Relaxed crystal structures

TiReB (Cmcm), relaxed in r2SCAN:
{"group": "Cmcm", "cell": {"a": 3.185, "b": 14.387, "c": 3.066}, "sites": [["Ti", "4c", 0, 0.0856, 0.25], ["Re", "4c", 0, 0.3003, 0.25], ["B", "4c", 0, 0.4654, 0.25]]}
